Relaxed structures from a DFT study of the coincidence interface of RuAl(110) with Si-terminated 3C-SiC(111)

They can include metastable forms and reference structures, such as a clean host or a free molecule. Learned potentials proposed many of the starting structures, and made any amorphous part.

A slab (Al52C80Ru52Si80), relaxed in r2SCAN with the first 40 atoms held:
264
Lattice="-8.9482 8.4365 0 -5.9655 -12.6547 0 0 0 29.3144" pbc="T T F"
Si -5.22 -9.702 22.686
Si -7.457 -7.593 22.686
Si -4.474 -6.749 22.686
Si -9.694 -5.484 22.686
Si -6.711 -4.64 22.686
Si -3.728 -3.796 22.686
Si -11.931 -3.375 22.686
Si -8.948 -2.531 22.686
Si -5.965 -1.687 22.686
Si -2.983 -0.844 22.686
Si -11.185 -0.422 22.686
Si 0 0 22.686
Si -8.203 0.422 22.686
Si -5.22 1.265 22.686
Si -2.237 2.109 22.686
Si -10.44 2.531 22.686
Si -7.457 3.375 22.686
Si -4.474 4.218 22.686
Si -9.694 5.484 22.686
Si -6.711 6.327 22.686
C -6.96 -9.28 23.314
C -3.977 -8.436 23.314
C -9.197 -7.171 23.314
C -6.214 -6.327 23.314
C -3.231 -5.484 23.314
C -11.434 -5.062 23.314
C -8.451 -4.218 23.314
C -5.468 -3.375 23.314
C -13.671 -2.953 23.314
C -2.486 -2.531 23.314
C -10.688 -2.109 23.314
C -7.705 -1.265 23.314
C -4.723 -0.422 23.314
C -1.74 0.422 23.314
C -9.942 0.844 23.314
C -6.96 1.687 23.314
C -3.977 2.531 23.314
C -9.197 3.796 23.314
C -6.214 4.64 23.314
C -8.451 6.749 23.314
Ru -8.781 -8.373 6.446
Ru -8.8 -4.155 6.42
Ru -5.819 0.065 6.445
Ru -5.83 4.286 6.425
Al -7.279 -10.47 6.51
Ru -5.792 -8.371 6.47
Al -10.295 -6.267 6.475
Al -7.281 -6.254 6.489
Al -4.316 -6.248 6.539
Ru -11.805 -4.157 6.45
Ru -14.767 -4.146 6.488
Ru -5.794 -4.139 6.451
Ru -2.828 -4.143 6.488
Al -10.317 -2.05 6.493
Al -13.275 -2.043 6.533
Al -7.312 -2.04 6.485
Al -4.296 -2.031 6.514
Al -1.337 -2.036 6.539
Ru -11.786 0.076 6.49
Ru -8.821 0.067 6.467
Ru -2.815 0.068 6.464
Al -10.302 2.177 6.54
Al -7.342 2.174 6.489
Al -4.32 2.181 6.479
Ru -8.825 4.283 6.464
Al -7.339 6.388 6.501
Al -10.298 -8.373 8.503
Al -7.294 -8.37 8.539
Al -10.296 -4.145 8.495
Al -7.311 -4.146 8.5
Al -7.316 0.071 8.537
Al -4.319 0.062 8.525
Ru -5.84 2.175 8.543
Al -7.314 4.293 8.512
Ru -5.808 -10.471 8.632
Al -4.328 -8.353 8.58
Ru -11.795 -6.251 8.56
Ru -8.789 -6.26 8.553
Ru -5.82 -6.259 8.61
Al -13.282 -4.141 8.563
Al -4.319 -4.147 8.57
Ru -11.787 -2.016 8.615
Ru -8.819 -2.034 8.557
Ru -5.806 -2.047 8.566
Ru -2.818 -2.041 8.639
Al -10.295 0.086 8.576
Al -1.336 0.065 8.58
Ru -11.779 2.2 8.635
Ru -8.808 2.201 8.623
Ru -2.821 2.159 8.566
Al -10.296 4.296 8.581
Ru -8.804 6.395 8.63
Al -4.361 2.18 10.548
Ru -8.796 -8.385 10.603
Al -10.27 -6.264 10.605
Ru -8.814 -4.153 10.576
Ru -5.852 -4.189 10.64
Ru -11.762 -4.144 10.618
Al -7.323 -2.038 10.58
Ru -5.787 0.051 10.605
Ru -5.849 4.314 10.6
Al -7.319 -10.494 10.695
Ru -5.818 -8.341 10.698
Al -7.337 -6.279 10.716
Ru -14.77 -4.165 10.699
Ru -2.821 -4.143 10.726
Al -4.316 -2.08 10.699
Al -13.238 -2.019 10.743
Al -10.306 -1.999 10.685
Ru -2.852 0.031 10.694
Ru -11.794 0.136 10.701
Ru -8.793 0.102 10.66
Al -7.283 2.183 10.7
Ru -8.781 4.316 10.68
Al -7.311 6.43 10.737
Al -4.345 -6.247 10.75
Al -1.335 -2.038 10.805
Al -10.276 2.2 10.779
Al -10.322 -8.35 12.546
Al -7.362 -8.45 12.642
Al -7.433 -4.164 12.619
Al -4.435 -4.154 12.613
Al -13.161 -4.065 12.642
Al -10.226 -4.04 12.637
Al -4.35 -8.382 12.737
Ru -5.914 -2.063 12.714
Ru -8.754 -2.003 12.739
Al -4.371 -0.092 12.735
Al -10.306 0.14 12.694
Al -7.202 0.107 12.651
Al -1.409 0.097 12.714
Al -10.172 4.272 12.681
Al -7.272 4.324 12.658
Ru -5.806 -10.487 12.823
Ru -8.95 -6.255 12.839
Ru -11.727 -6.246 12.808
Ru -5.634 2.151 12.783
Ru -2.94 2.15 12.783
Ru -11.716 -2 12.919
Ru -8.691 2.141 12.992
Ru -2.925 -6.171 13.079
Ru -8.736 6.594 13.222
Ru -5.99 -6.24 13.256
Ru -2.819 -2.239 13.291
Si -5.295 -9.704 15.044
Si -12.677 -6.323 15.008
Si -9.689 -5.443 15.029
Si -6.011 -1.593 15.034
Si -10.346 2.477 14.995
Si -5.996 -12.571 15.08
Si -8.235 -10.476 15.051
Si -7.52 -7.511 15.097
Si -4.442 -6.754 15.063
Si -6.723 -4.565 15.122
Si -3.787 -3.718 15.107
Si -11.94 -3.237 15.078
Si -8.981 -2.469 15.074
Si -11.253 -0.508 15.098
Si -8.271 0.547 15.116
Si -5.292 1.386 15.082
Si -7.55 3.312 15.074
Si -4.543 4.223 15.12
Si -9.746 5.5 15.118
Si -3.058 -0.719 15.156
C -3.216 -5.443 15.602
C -11.449 -5.002 15.643
C -8.461 6.782 15.625
C -7.009 -9.212 15.729
C -4.028 -8.442 15.727
C -9.252 -7.144 15.726
C -6.219 -6.284 15.651
C -8.462 -4.173 15.726
C -5.494 -3.307 15.739
C -2.523 -2.458 15.668
C -7.736 -1.185 15.722
C -4.78 -0.327 15.741
C -1.76 0.486 15.735
C -6.286 4.638 15.703
C -13.69 -2.925 15.762
C -10.014 0.812 15.768
C -6.998 1.716 15.843
C -4.002 2.575 15.789
C -9.255 3.826 15.753
C -10.673 -2.103 15.855
Si -6.999 -9.234 17.624
Si -4.013 -8.423 17.62
Si -9.228 -7.144 17.63
Si -6.223 -6.299 17.61
Si -3.237 -5.469 17.579
Si -11.456 -5.031 17.579
Si -8.472 -4.18 17.616
Si -5.5 -3.328 17.626
Si -13.7 -2.924 17.637
Si -2.531 -2.484 17.625
Si -7.739 -1.215 17.626
Si -4.766 -0.358 17.632
Si -1.766 0.471 17.63
Si -9.983 0.847 17.644
Si -9.24 3.822 17.631
Si -6.256 4.656 17.609
Si -8.475 6.772 17.591
Si -10.703 -2.089 17.688
Si -6.993 1.72 17.683
Si -4.003 2.57 17.659
C -6.485 -10.931 18.248
C -5.739 -7.984 18.236
C -10.968 -6.726 18.217
C -7.959 -5.884 18.215
C -4.975 -5.038 18.197
C -13.195 -4.63 18.215
C -2.029 -4.185 18.215
C -7.229 -2.918 18.242
C -4.251 -2.066 18.233
C -1.26 -1.242 18.206
C -11.716 1.286 18.234
C -7.986 5.087 18.225
C -8.721 -8.824 18.27
C -10.207 -3.795 18.257
C -12.453 -1.668 18.267
C -9.461 -0.823 18.291
C -6.488 0.027 18.281
C -3.497 0.874 18.263
C -8.744 2.132 18.264
C -5.741 2.985 18.277
Si -6.483 -10.942 20.15
Si -5.737 -7.991 20.148
Si -10.958 -6.729 20.136
Si -7.963 -5.888 20.138
Si -4.983 -5.044 20.132
Si -13.192 -4.628 20.136
Si -2.019 -4.195 20.141
Si -7.226 -2.93 20.146
Si -4.244 -2.083 20.147
Si -1.258 -1.248 20.137
Si -11.709 1.288 20.145
Si -7.977 5.084 20.14
Si -8.717 -8.833 20.162
Si -10.208 -3.79 20.152
Si -12.451 -1.668 20.159
Si -9.461 -0.824 20.172
Si -6.482 0.02 20.168
Si -3.496 0.866 20.158
Si -8.73 2.132 20.158
Si -5.737 2.98 20.164
C -4.489 -6.733 20.747
C -9.699 -5.481 20.744
C -6.716 -4.627 20.734
C -3.746 -3.78 20.74
C -11.945 -3.368 20.746
C -2.989 -0.831 20.746
C -0.011 0.012 20.737
C -10.464 2.55 20.748
C -9.711 5.496 20.738
C -6.724 6.338 20.743
C -8.214 -10.529 20.759
C -5.235 -9.685 20.754
C -10.452 -8.416 20.757
C -7.465 -7.576 20.754
C -8.96 -2.525 20.757
C -5.975 -1.675 20.757
C -11.201 -0.405 20.755
C -8.215 0.441 20.767
C -5.23 1.282 20.761
C -7.476 3.392 20.752

A slab (Al51C80Ru51Si80), relaxed in r2SCAN with the first 40 atoms held:
262
Lattice="-8.9482 8.4365 0 -5.9655 -12.6547 0 0 0 29.3144" pbc="T T F"
Si -5.22 -9.702 22.686
Si -7.457 -7.593 22.686
Si -4.474 -6.749 22.686
Si -9.694 -5.484 22.686
Si -6.711 -4.64 22.686
Si -3.728 -3.796 22.686
Si -11.931 -3.375 22.686
Si -8.948 -2.531 22.686
Si -5.965 -1.687 22.686
Si -2.983 -0.844 22.686
Si -11.185 -0.422 22.686
Si 0 0 22.686
Si -8.203 0.422 22.686
Si -5.22 1.265 22.686
Si -2.237 2.109 22.686
Si -10.44 2.531 22.686
Si -7.457 3.375 22.686
Si -4.474 4.218 22.686
Si -9.694 5.484 22.686
Si -6.711 6.327 22.686
C -6.96 -9.28 23.314
C -3.977 -8.436 23.314
C -9.197 -7.171 23.314
C -6.214 -6.327 23.314
C -3.231 -5.484 23.314
C -11.434 -5.062 23.314
C -8.451 -4.218 23.314
C -5.468 -3.375 23.314
C -13.671 -2.953 23.314
C -2.486 -2.531 23.314
C -10.688 -2.109 23.314
C -7.705 -1.265 23.314
C -4.723 -0.422 23.314
C -1.74 0.422 23.314
C -9.942 0.844 23.314
C -6.96 1.687 23.314
C -3.977 2.531 23.314
C -9.197 3.796 23.314
C -6.214 4.64 23.314
C -8.451 6.749 23.314
Ru -8.673 -9.227 6.541
Ru -5.689 -9.227 6.545
Ru -11.658 -5.02 6.465
Ru -8.637 -5.008 6.478
Ru -5.659 -5.015 6.529
Al -13.176 -2.924 6.534
Al -10.163 -2.911 6.524
Ru -11.682 -0.807 6.529
Ru -8.671 -0.792 6.501
Ru -5.664 -0.797 6.515
Ru -2.713 -0.794 6.536
Al -10.196 1.298 6.547
Al -7.173 1.317 6.525
Ru -8.684 3.427 6.539
Ru -5.682 3.435 6.538
Ru -8.714 7.641 6.505
Al -7.194 -11.333 6.578
Al -10.159 -7.104 6.561
Al -7.168 -7.114 6.579
Al -4.191 -7.12 6.592
Ru -2.688 -5.018 6.565
Al -7.141 -2.903 6.557
Al -4.177 -2.908 6.596
Al -4.166 1.323 6.556
Al -10.175 5.534 6.603
Al -7.195 5.54 6.571
Al -13.156 -5.002 8.513
Al -10.149 -5.006 8.519
Al -7.184 -9.211 8.629
Al -7.172 -5.007 8.598
Al -4.195 -4.998 8.648
Ru -11.671 -2.892 8.6
Ru -8.66 -2.897 8.603
Al -13.144 -0.77 8.637
Al -10.173 -0.782 8.593
Al -7.168 -0.797 8.569
Al -4.18 -0.795 8.636
Al -1.238 -0.784 8.616
Ru -8.694 1.328 8.589
Ru -5.666 1.311 8.599
Al -7.181 3.433 8.619
Al -4.215 3.425 8.648
Ru -5.697 -11.309 8.656
Ru -11.657 -7.114 8.676
Ru -8.681 -7.131 8.65
Ru -5.681 -7.095 8.674
Ru -5.667 -2.898 8.682
Ru -2.699 -2.912 8.696
Ru -2.696 1.332 8.68
Ru -11.651 1.356 8.68
Al -10.116 3.446 8.679
Ru -8.667 5.548 8.682
Al -7.188 1.28 10.534
Ru -11.685 -5.02 10.606
Al -10.165 -2.885 10.614
Ru -8.645 -0.794 10.649
Ru -8.678 -9.212 10.75
Ru -5.711 -9.17 10.746
Ru -8.718 -5.057 10.663
Al -7.181 -2.937 10.727
Al -13.163 -2.849 10.729
Ru -11.642 -0.758 10.723
Ru -5.705 -0.83 10.737
Al -4.211 1.288 10.731
Ru -8.62 7.625 10.664
Al -7.146 -11.338 10.776
Al -10.195 -7.173 10.77
Al -7.208 -7.112 10.761
Al -4.19 -7.101 10.812
Ru -5.679 -5.001 10.768
Ru -2.673 -4.965 10.771
Al -4.198 -2.896 10.85
Ru -2.7 -0.832 10.771
Al -10.139 1.336 10.753
Ru -8.598 3.427 10.843
Ru -5.734 3.397 10.758
Al -10.131 5.54 10.807
Al -7.164 5.501 10.791
Al -10.26 -4.976 12.598
Al -7.301 -5.013 12.623
Al -13.08 -4.962 12.669
Al -4.125 -5.041 12.729
Ru -8.78 -2.903 12.744
Al -1.086 -0.75 12.669
Al -13.178 -0.743 12.73
Al -10.02 -0.697 12.701
Al -4.185 3.287 12.724
Al -7.211 -9.274 12.78
Ru -11.617 -2.887 12.775
Al -7.233 -0.928 12.753
Al -4.339 -0.699 12.759
Ru -2.694 1.281 12.85
Ru -8.405 1.395 12.781
Ru -5.911 1.396 12.777
Al -10.17 3.482 12.758
Ru -5.643 -11.342 12.946
Ru -11.591 1.282 13.021
Ru -5.849 -7.065 13.086
Ru -8.958 -7.064 13.253
Ru -5.697 -3.088 13.327
Ru -2.61 -2.655 13.344
Ru -6.277 4.612 13.344
Si -4.381 -6.802 15.016
Si -8.995 -2.418 15.042
Si -7.52 3.369 15.005
Si -9.765 5.52 15.013
Si -5.99 -12.517 15.089
Si -5.284 -9.777 15.11
Si -10.489 -8.376 15.114
Si -7.411 -7.59 15.06
Si -12.729 -6.267 15.054
Si -9.709 -5.411 15.107
Si -6.775 -4.555 15.12
Si -3.798 -3.786 15.143
Si -11.973 -3.307 15.075
Si -3.018 -0.743 15.11
Si -11.25 -0.282 15.117
Si -8.271 0.562 15.089
Si -5.268 1.345 15.057
Si -2.324 2.115 15.064
Si -10.562 2.458 15.078
Si -6.037 -1.561 15.179
C -9.197 -7.129 15.639
C -6.199 -6.278 15.618
C -9.265 3.812 15.622
C -8.516 6.8 15.637
C -7.01 -9.28 15.733
C -11.46 -5.024 15.699
C -8.49 -4.145 15.735
C -5.52 -3.298 15.693
C -2.544 -2.486 15.668
C -10.725 -2.021 15.719
C -7.763 -1.157 15.749
C -4.753 -0.344 15.747
C -6.275 4.691 15.667
C -4.046 -8.466 15.783
C -3.3 -5.453 15.777
C -1.764 0.461 15.781
C -6.992 1.757 15.784
C -4.03 2.594 15.752
C -13.661 -2.948 15.855
C -9.975 0.88 15.853
Si -6.998 -9.262 17.626
Si -9.208 -7.144 17.6
Si -6.223 -6.308 17.589
Si -3.28 -5.456 17.646
Si -11.466 -5.031 17.604
Si -8.491 -4.168 17.624
Si -5.519 -3.324 17.642
Si -2.524 -2.503 17.61
Si -10.729 -2.057 17.625
Si -7.753 -1.195 17.637
Si -4.758 -0.364 17.641
Si -6.997 1.74 17.65
Si -4.019 2.577 17.634
Si -9.239 3.818 17.569
Si -6.257 4.665 17.59
Si -8.493 6.781 17.575
Si -4.02 -8.431 17.656
Si -13.692 -2.932 17.692
Si -1.775 0.457 17.652
Si -9.979 0.88 17.688
C -8.724 -8.825 18.238
C -5.754 -7.99 18.241
C -10.952 -6.734 18.19
C -7.965 -5.879 18.195
C -5.016 -5.025 18.229
C -13.2 -4.643 18.247
C -2.017 -4.19 18.217
C -10.224 -3.765 18.232
C -7.242 -2.906 18.236
C -4.254 -2.078 18.221
C -1.275 -1.251 18.223
C -7.988 5.085 18.189
C -6.49 -10.944 18.273
C -12.449 -1.668 18.294
C -9.478 -0.816 18.283
C -6.489 0.043 18.263
C -3.509 0.884 18.26
C -11.729 1.29 18.271
C -8.732 2.154 18.266
C -5.747 2.998 18.254
Si -8.723 -8.831 20.149
Si -5.747 -7.99 20.15
Si -10.954 -6.735 20.126
Si -7.973 -5.887 20.132
Si -5.005 -5.037 20.149
Si -13.195 -4.636 20.148
Si -2.009 -4.195 20.137
Si -10.217 -3.776 20.142
Si -7.234 -2.925 20.15
Si -4.247 -2.088 20.146
Si -1.265 -1.252 20.141
Si -7.978 5.081 20.123
Si -6.488 -10.946 20.164
Si -12.448 -1.668 20.175
Si -9.47 -0.823 20.169
Si -6.485 0.029 20.159
Si -3.505 0.872 20.157
Si -11.715 1.289 20.163
Si -8.725 2.143 20.158
Si -5.741 2.985 20.154
C -10.452 -8.418 20.75
C -7.476 -7.574 20.748
C -9.707 -5.473 20.727
C -6.735 -4.622 20.742
C -3.745 -3.782 20.738
C -5.979 -1.67 20.748
C -2.998 -0.829 20.743
C -0.016 0.007 20.747
C -9.706 5.495 20.74
C -6.721 6.328 20.736
C -8.221 -10.525 20.756
C -5.238 -9.684 20.758
C -4.501 -6.729 20.751
C -11.949 -3.371 20.755
C -8.966 -2.52 20.754
C -11.203 -0.403 20.768
C -8.22 0.443 20.757
C -5.237 1.289 20.756
C -10.462 2.551 20.752
C -7.473 3.398 20.752

A slab (Al53C80Ru53Si80), relaxed in r2SCAN with the first 40 atoms held:
266
Lattice="-8.9482 8.4365 0 -5.9655 -12.6547 0 0 0 29.3144" pbc="T T F"
Si -5.22 -9.702 22.686
Si -7.457 -7.593 22.686
Si -4.474 -6.749 22.686
Si -9.694 -5.484 22.686
Si -6.711 -4.64 22.686
Si -3.728 -3.796 22.686
Si -11.931 -3.375 22.686
Si -8.948 -2.531 22.686
Si -5.965 -1.687 22.686
Si -2.983 -0.844 22.686
Si -11.185 -0.422 22.686
Si 0 0 22.686
Si -8.203 0.422 22.686
Si -5.22 1.265 22.686
Si -2.237 2.109 22.686
Si -10.44 2.531 22.686
Si -7.457 3.375 22.686
Si -4.474 4.218 22.686
Si -9.694 5.484 22.686
Si -6.711 6.327 22.686
C -6.96 -9.28 23.314
C -3.977 -8.436 23.314
C -9.197 -7.171 23.314
C -6.214 -6.327 23.314
C -3.231 -5.484 23.314
C -11.434 -5.062 23.314
C -8.451 -4.218 23.314
C -5.468 -3.375 23.314
C -13.671 -2.953 23.314
C -2.486 -2.531 23.314
C -10.688 -2.109 23.314
C -7.705 -1.265 23.314
C -4.723 -0.422 23.314
C -1.74 0.422 23.314
C -9.942 0.844 23.314
C -6.96 1.687 23.314
C -3.977 2.531 23.314
C -9.197 3.796 23.314
C -6.214 4.64 23.314
C -8.451 6.749 23.314
Al -5.905 -10.772 6.304
Ru -7.4 -8.658 6.282
Ru -4.41 -8.655 6.292
Al -8.877 -6.555 6.324
Al -11.873 -6.544 6.324
Ru -13.371 -4.445 6.267
Ru -10.353 -4.448 6.251
Ru -7.395 -4.423 6.318
Ru -4.432 -4.434 6.318
Al -11.847 -2.341 6.313
Al -2.959 -2.319 6.341
Ru -10.393 -0.219 6.323
Ru -7.45 -0.227 6.312
Ru -4.463 -0.214 6.277
Ru -1.463 -0.207 6.269
Al -5.968 1.887 6.325
Al -2.962 1.892 6.304
Ru -10.404 3.999 6.311
Ru -7.421 3.995 6.302
Ru -4.44 3.999 6.298
Al -8.91 6.116 6.336
Al -5.917 -6.544 6.359
Al -8.909 -2.335 6.363
Al -5.939 -2.323 6.353
Al -11.888 1.895 6.365
Al -8.9 1.896 6.368
Al -11.819 -4.446 8.288
Al -2.959 -0.221 8.342
Al -8.928 8.218 8.337
Ru -7.417 -10.751 8.373
Al -8.901 -8.663 8.371
Al -5.918 -8.652 8.357
Ru -10.353 -6.552 8.405
Ru -4.436 -6.546 8.443
Al -8.907 -4.429 8.384
Al -5.929 -4.438 8.423
Al -2.937 -4.441 8.409
Ru -13.342 -2.32 8.379
Ru -4.451 -2.331 8.436
Ru -1.463 -2.327 8.411
Al -11.883 -0.213 8.41
Al -8.913 -0.222 8.438
Al -5.962 -0.226 8.371
Ru -10.386 1.879 8.443
Ru -4.478 1.883 8.385
Al -8.902 3.998 8.393
Al -5.925 3.998 8.395
Ru -7.398 6.1 8.406
Ru -7.419 -6.547 8.451
Ru -10.397 -2.325 8.46
Ru -7.426 -2.321 8.459
Ru -7.419 1.88 8.475
Ru -13.27 -4.437 10.324
Al -5.84 -10.795 10.397
Al -11.758 -6.558 10.433
Ru -4.498 -0.264 10.443
Al -3.05 1.811 10.382
Ru -7.401 -8.707 10.523
Ru -4.475 -8.639 10.476
Al -5.978 -6.519 10.542
Ru -4.43 -4.454 10.515
Ru -10.393 -4.396 10.526
Ru -7.463 -4.405 10.521
Al -2.953 -2.398 10.524
Ru -1.514 -0.222 10.483
Al -11.857 1.885 10.52
Ru -10.361 3.967 10.494
Ru -7.403 3.965 10.531
Ru -4.407 3.984 10.499
Al -8.932 6.086 10.459
Al -8.895 -6.526 10.581
Al -5.942 -2.368 10.575
Al -11.908 -2.279 10.599
Al -8.927 -2.301 10.61
Ru -10.416 -0.24 10.555
Ru -7.414 -0.221 10.566
Al -8.892 1.862 10.601
Al -5.912 1.873 10.608
Al -14.696 -4.389 12.13
Ru -7.536 -10.386 12.336
Al -3.207 -0.522 12.424
Ru -7.226 6.05 12.443
Al -6.008 -4.461 12.528
Al -11.921 -4.352 12.493
Al -12.011 -0.15 12.528
Al -8.907 -0.212 12.534
Al -5.853 3.894 12.533
Al -5.844 -8.473 12.636
Al -8.987 -8.446 12.585
Ru -4.427 -6.458 12.604
Al -8.981 -4.43 12.583
Al -2.828 -4.435 12.583
Al -5.883 -0.256 12.553
Al -8.909 3.936 12.596
Ru -1.353 -2.381 12.655
Ru -10.416 1.883 12.71
Ru -7.408 -6.512 12.797
Ru -7.48 -2.363 12.826
Ru -13.568 -2.259 12.805
Ru -4.308 1.827 12.783
Ru -10.438 -6.533 12.898
Ru -4.514 -2.509 12.864
Ru -10.558 -2.156 13.175
Ru -7.345 1.833 13.195
Ru -1.489 0.309 13.765
Al -8.561 6.862 14.044
Si -12.19 -6.407 14.66
Si -5.194 -9.691 15.034
Si -4.497 -6.693 15.002
Si -9.723 -5.518 15.038
Si -11.996 -3.333 15.049
Si -8.899 -2.531 14.967
Si -5.939 -1.73 14.973
Si -5.221 1.312 14.974
Si -10.504 2.579 14.999
Si -8.203 -10.419 15.06
Si -10.41 -8.288 15.067
Si -7.452 -7.465 15.059
Si -6.78 -4.679 15.099
Si -3.88 -3.671 15.062
Si -3.082 -0.855 15.13
Si -11.195 -0.371 15.078
Si -8.266 0.493 15.076
Si -7.524 3.484 15.078
Si -9.993 5.476 15.184
Si -6.041 -12.539 15.593
C -10.689 -2.092 15.605
C -7.713 -1.217 15.624
C -6.975 1.759 15.596
C -3.988 2.62 15.62
C -6.939 -9.2 15.678
C -3.978 -8.399 15.694
C -3.274 -5.394 15.68
C -11.456 -5.013 15.691
C -8.497 -4.216 15.687
C -4.793 -0.37 15.701
C -9.973 0.888 15.717
C -9.267 3.845 15.726
C -6.212 4.675 15.687
C -9.168 -7.132 15.821
C -6.19 -6.299 15.796
C -5.582 -3.384 15.777
C -13.664 -2.897 15.839
C -1.865 0.534 15.85
C -2.663 -2.493 15.871
C -8.684 6.777 15.912
Si -6.97 -9.232 17.597
Si -3.991 -8.392 17.596
Si -3.269 -5.424 17.592
Si -11.489 -5.038 17.588
Si -8.495 -4.201 17.597
Si -5.529 -3.356 17.647
Si -10.698 -2.09 17.582
Si -7.731 -1.239 17.567
Si -4.776 -0.382 17.603
Si -9.981 0.882 17.608
Si -6.998 1.731 17.582
Si -4.003 2.578 17.582
Si -9.242 3.838 17.625
Si -6.246 4.691 17.589
Si -9.206 -7.136 17.66
Si -6.223 -6.292 17.651
Si -13.672 -2.903 17.717
Si -2.564 -2.489 17.711
Si -1.797 0.459 17.714
Si -8.501 6.754 17.714
C -8.711 -8.844 18.237
C -5.721 -7.994 18.247
C -10.964 -6.719 18.235
C -10.229 -3.778 18.208
C -7.262 -2.924 18.232
C -12.413 -1.644 18.24
C -9.466 -0.823 18.193
C -6.508 0.04 18.199
C -3.535 0.887 18.245
C -11.705 1.311 18.224
C -8.722 2.137 18.212
C -5.745 2.983 18.188
C -6.484 -10.927 18.267
C -7.966 -5.871 18.267
C -4.988 -5.029 18.273
C -13.203 -4.621 18.276
C -2.019 -4.187 18.268
C -4.299 -2.068 18.277
C -1.297 -1.235 18.321
C -7.973 5.067 18.268
Si -8.717 -8.843 20.143
Si -5.728 -7.994 20.147
Si -10.962 -6.727 20.139
Si -10.218 -3.777 20.131
Si -7.247 -2.927 20.14
Si -9.466 -0.826 20.126
Si -6.499 0.028 20.128
Si -11.702 1.297 20.134
Si -8.719 2.129 20.134
Si -5.741 2.973 20.124
Si -6.482 -10.937 20.167
Si -7.972 -5.878 20.155
Si -4.988 -5.035 20.16
Si -13.193 -4.622 20.17
Si -2.011 -4.197 20.16
Si -4.272 -2.078 20.165
Si -12.429 -1.657 20.153
Si -1.278 -1.24 20.193
Si -3.519 0.875 20.155
Si -7.972 5.073 20.162
C -7.467 -7.58 20.747
C -9.712 -5.468 20.746
C -8.975 -2.517 20.742
C -6.004 -1.663 20.75
C -11.189 -0.396 20.742
C -8.225 0.435 20.734
C -5.249 1.283 20.741
C -10.449 2.546 20.748
C -7.468 3.38 20.747
C -4.49 4.23 20.734
C -5.98 -12.634 20.767
C -5.22 -9.685 20.752
C -4.483 -6.732 20.754
C -6.726 -4.615 20.756
C -3.745 -3.771 20.762
C -11.942 -3.357 20.751
C -3.018 -0.819 20.766
C -2.255 2.122 20.757
C -9.707 5.496 20.765
C -6.725 6.337 20.761
